Relaxed point defects in Lu2SmPd2 (R3)

Each is one defect in a periodic cell, named by the atoms that it adds and removes. Nearby atoms may have rearranged, and its site needn't be the most stable one. Unless it was free, the lattice is the bulk crystal's, which may come from another functional.

One interstitial H atom (HLu6Pd6Sm3), relaxed in r2SCAN with the lattice free:
16
Lattice="4.3218 2.4953 -10.9321 -4.3217 2.4953 -10.9321 0 -0.0001 16.3982" pbc="T T T"
Lu -0.004 4.966 -18.431
H -0.004 4.966 -16.055
Sm 1.141 3.207 -12.169
Pd 1.897 2.904 -9.337
Lu -0.004 4.966 -8.841
Pd -1.584 3.071 -7.11
Sm 0.947 1.847 -6.703
Lu -0.004 4.966 -5.419
Lu -2.282 2.591 -4.285
Pd 0.831 2.653 -3.871
Pd -0.855 2.292 -1.644
Sm 2.222 2.359 -1.237
Lu -0.922 3.136 1.181
Pd 1.581 1.856 1.595
Pd -1.895 2.05 3.822
Lu -1.13 1.686 6.647
